Relaxed crystal structures

CaMgS2 (P3m1), relaxed in r2SCAN:
{"group": "P3m1", "cell": {"a": 4.027, "c": 6.693}, "sites": [["Ca", "1a", 0, 0, 0], ["Mg", "1b", "1/3", "2/3", 0.4518], ["S", "1b", "1/3", "2/3", 0.8017], ["S", "1c", "2/3", "1/3", 0.2939]]}
